Relaxed structures: La8As5S3

In La8As5S3, a fraction x of the As atoms was replaced by Sb. Every composition used one cell of 16 atoms with 5 of these sites, and the atoms and the lattice relaxed.

La8As5S3 (R-3m), relaxed in PBEsol (our DFT code):
{"group": "R-3m", "cell": {"a": 8.501, "c": 20.739}, "sites": [["As", "3a", 0, 0, 0], ["As", "3b", 0, 0, 0.5], ["As", "9d", 0, 0.5, 0.5], ["La", "6c", 0, 0, 0.2506], ["La", "18h", 0.0012, 0.5006, 0.2506], ["S", "9e", 0, 0.5, 0]]}

La8As5S3 (R-3m), relaxed in LDA (VASP):
{"group": "R-3m", "cell": {"a": 8.448, "c": 20.605}, "sites": [["As", "3a", 0, 0, 0], ["As", "3b", 0, 0, 0.5], ["As", "9d", 0, 0.5, 0.5], ["La", "6c", 0, 0, 0.2508], ["La", "18h", 0.0014, 0.5007, 0.2507], ["S", "9e", 0, 0.5, 0]]}

La8As5S3 (R-3m), relaxed in r2SCAN+D3(BJ)-ATM (our DFT code):
{"group": "R-3m", "cell": {"a": 8.585, "c": 20.959}, "sites": [["As", "3a", 0, 0, 0], ["As", "3b", 0, 0, 0.5], ["As", "9d", 0, 0.5, 0.5], ["La", "6c", 0, 0, 0.25], ["La", "18h", 0.0004, 0.5002, 0.2502], ["S", "9e", 0, 0.5, 0]]}

La8As5S3 (R-3m), relaxed in r2SCAN-L (VASP):
{"group": "R-3m", "cell": {"a": 8.586, "c": 20.978}, "sites": [["As", "3a", 0, 0, 0], ["As", "3b", 0, 0, 0.5], ["As", "9d", 0, 0.5, 0.5], ["La", "6c", 0, 0, 0.2498], ["La", "18h", 0.0003, 0.5001, 0.7501], ["S", "9e", 0, 0.5, 0]]}

La8As5S3 (R-3m), relaxed in MS1 (VASP):
{"group": "R-3m", "cell": {"a": 8.597, "c": 21.017}, "sites": [["As", "3a", 0, 0, 0], ["As", "3b", 0, 0, 0.5], ["As", "9d", 0, 0.5, 0.5], ["La", "6c", 0, 0, 0.2494], ["La", "18h", 0.0001, 0.5001, 0.7501], ["S", "9e", 0, 0.5, 0]]}

La8As5S3 (R-3m), relaxed in HSE06 (our DFT code):
{"group": "R-3m", "cell": {"a": 8.587, "c": 20.969}, "sites": [["As", "3a", 0, 0, 0], ["As", "3b", 0, 0, 0.5], ["As", "9d", 0, 0.5, 0.5], ["La", "6c", 0, 0, 0.2498], ["La", "18h", 0.0002, 0.5001, 0.2501], ["S", "9e", 0, 0.5, 0]]}

La8As5S3 (R-3m), relaxed in WC (SIESTA):
{"group": "R-3m", "cell": {"a": 8.529, "c": 20.815}, "sites": [["As", "3a", 0, 0, 0], ["As", "3b", 0, 0, 0.5], ["As", "9d", 0, 0.5, 0.5], ["La", "6c", 0, 0, 0.2506], ["La", "18h", 0.0012, 0.5006, 0.2506], ["S", "9e", 0, 0.5, 0]]}

La8SbAs4S3 (R-3m), relaxed in PBEsol (our DFT code):
{"group": "R-3m", "cell": {"a": 8.566, "c": 20.937}, "sites": [["As", "3b", 0, 0, 0.5], ["As", "9d", 0, 0.5, 0.5], ["La", "6c", 0, 0, 0.2504], ["La", "18h", 0.0084, 0.5042, 0.2488], ["S", "9e", 0, 0.5, 0], ["Sb", "3a", 0, 0, 0]]}

La8Sb3As2S3 (C2/m), relaxed in PBEsol (our DFT code):
{"group": "C2/m", "cell": {"a": 15.017, "b": 8.705, "c": 8.683, "beta": 125.0}, "sites": [["As", "4e", 0.25, 0.25, 0], ["La", "4i", 0.2439, 0.5, 0.2436], ["La", "4i", 0.25, 0.5, 0.749], ["La", "8j", 0.0007, 0.2567, 0.244], ["S", "2b", 0, 0.5, 0], ["S", "4f", 0.25, 0.25, 0.5], ["Sb", "2a", 0, 0, 0], ["Sb", "2c", 0, 0, 0.5], ["Sb", "2d", 0, 0.5, 0.5]]}

La8Sb3As2S3 (C2/m), relaxed in LDA (VASP):
{"group": "C2/m", "cell": {"a": 14.913, "b": 8.649, "c": 8.624, "beta": 124.97}, "sites": [["As", "4e", 0.25, 0.25, 0], ["La", "4i", 0.2436, 0.5, 0.2439], ["La", "4i", 0.25, 0.5, 0.7485], ["La", "8j", 0.0009, 0.2569, 0.2441], ["S", "2b", 0, 0.5, 0], ["S", "4f", 0.25, 0.25, 0.5], ["Sb", "2a", 0, 0, 0], ["Sb", "2c", 0, 0, 0.5], ["Sb", "2d", 0, 0.5, 0.5]]}

La8Sb3As2S3 (C2/m), relaxed in r2SCAN+D3(BJ)-ATM (our DFT code):
{"group": "C2/m", "cell": {"a": 15.185, "b": 8.796, "c": 8.781, "beta": 125.02}, "sites": [["As", "4e", 0.25, 0.25, 0], ["La", "4i", 0.2447, 0.5, 0.2429], ["La", "4i", 0.25, 0, 0.2497], ["La", "8j", 0, 0.256, 0.756], ["S", "2b", 0, 0.5, 0], ["S", "4f", 0.25, 0.25, 0.5], ["Sb", "2a", 0, 0, 0], ["Sb", "2c", 0, 0, 0.5], ["Sb", "2d", 0, 0.5, 0.5]]}

La8Sb3As2S3 (C2/m), relaxed in MS1 (VASP):
{"group": "C2/m", "cell": {"a": 15.213, "b": 8.797, "c": 8.791, "beta": 125.1}, "sites": [["As", "4e", 0.25, 0.25, 0], ["La", "4i", 0.2455, 0.5, 0.2423], ["La", "4i", 0.25, 0, 0.249], ["La", "8j", 0.0003, 0.2554, 0.7557], ["S", "2b", 0, 0.5, 0], ["S", "4f", 0.25, 0.25, 0.5], ["Sb", "2a", 0, 0, 0], ["Sb", "2c", 0, 0, 0.5], ["Sb", "2d", 0, 0.5, 0.5]]}

La8Sb3As2S3 (C2/m), relaxed in HSE06 (our DFT code):
{"group": "C2/m", "cell": {"a": 15.19, "b": 8.795, "c": 8.783, "beta": 125.04}, "sites": [["As", "4e", 0.25, 0.25, 0], ["La", "4i", 0.245, 0.5, 0.2427], ["La", "4i", 0.25, 0, 0.2493], ["La", "8j", 0.0002, 0.2557, 0.756], ["S", "2b", 0, 0.5, 0], ["S", "4f", 0.25, 0.25, 0.5], ["Sb", "2a", 0, 0, 0], ["Sb", "2c", 0, 0, 0.5], ["Sb", "2d", 0, 0.5, 0.5]]}

La8Sb3As2S3 (C2/m), relaxed in WC (SIESTA):
{"group": "C2/m", "cell": {"a": 15.063, "b": 8.729, "c": 8.709, "beta": 125.01}, "sites": [["As", "4e", 0.25, 0.25, 0], ["La", "4i", 0.244, 0.5, 0.2438], ["La", "4i", 0.25, 0, 0.2512], ["La", "8j", 0.0008, 0.2565, 0.2443], ["S", "2b", 0, 0.5, 0], ["S", "4f", 0.25, 0.25, 0.5], ["Sb", "2a", 0, 0, 0], ["Sb", "2c", 0, 0, 0.5], ["Sb", "2d", 0, 0.5, 0.5]]}

La8Sb4AsS3 (C2/m), relaxed in PBEsol (our DFT code):
{"group": "C2/m", "cell": {"a": 15.108, "b": 8.76, "c": 8.742, "beta": 125.01}, "sites": [["As", "2c", 0, 0, 0.5], ["La", "4i", 0.2498, 0, 0.7373], ["La", "4i", 0.2499, 0.5, 0.736], ["La", "8j", 0.0066, 0.2507, 0.2561], ["S", "2b", 0, 0.5, 0], ["S", "4f", 0.25, 0.25, 0.5], ["Sb", "2a", 0, 0, 0], ["Sb", "2d", 0, 0.5, 0.5], ["Sb", "4e", 0.25, 0.25, 0]]}

La8Sb5S3 (R-3m), relaxed in PBEsol (our DFT code):
{"group": "R-3m", "cell": {"a": 8.812, "c": 21.52}, "sites": [["La", "6c", 0, 0, 0.2564], ["La", "18h", 0.0096, 0.5048, 0.2545], ["S", "9e", 0, 0.5, 0], ["Sb", "3a", 0, 0, 0], ["Sb", "3b", 0, 0, 0.5], ["Sb", "9d", 0, 0.5, 0.5]]}

La8Sb5S3 (R-3m), relaxed in r2SCAN+D3(BJ)-ATM (our DFT code):
{"group": "R-3m", "cell": {"a": 8.916, "c": 21.749}, "sites": [["La", "6c", 0, 0, 0.2554], ["La", "18h", 0.0083, 0.5041, 0.2539], ["S", "9e", 0, 0.5, 0], ["Sb", "3a", 0, 0, 0], ["Sb", "3b", 0, 0, 0.5], ["Sb", "9d", 0, 0.5, 0.5]]}

La8Sb5S3 (R-3m), relaxed in MS1 (VASP):
{"group": "R-3m", "cell": {"a": 8.907, "c": 21.788}, "sites": [["La", "6c", 0, 0, 0.2549], ["La", "18h", 0.0078, 0.5039, 0.2536], ["S", "9e", 0, 0.5, 0], ["Sb", "3a", 0, 0, 0], ["Sb", "3b", 0, 0, 0.5], ["Sb", "9d", 0, 0.5, 0.5]]}

La8Sb5S3 (R-3m), relaxed in HSE06 (our DFT code):
{"group": "R-3m", "cell": {"a": 8.912, "c": 21.758}, "sites": [["La", "6c", 0, 0, 0.2553], ["La", "18h", 0.0082, 0.5041, 0.2538], ["S", "9e", 0, 0.5, 0], ["Sb", "3a", 0, 0, 0], ["Sb", "3b", 0, 0, 0.5], ["Sb", "9d", 0, 0.5, 0.5]]}
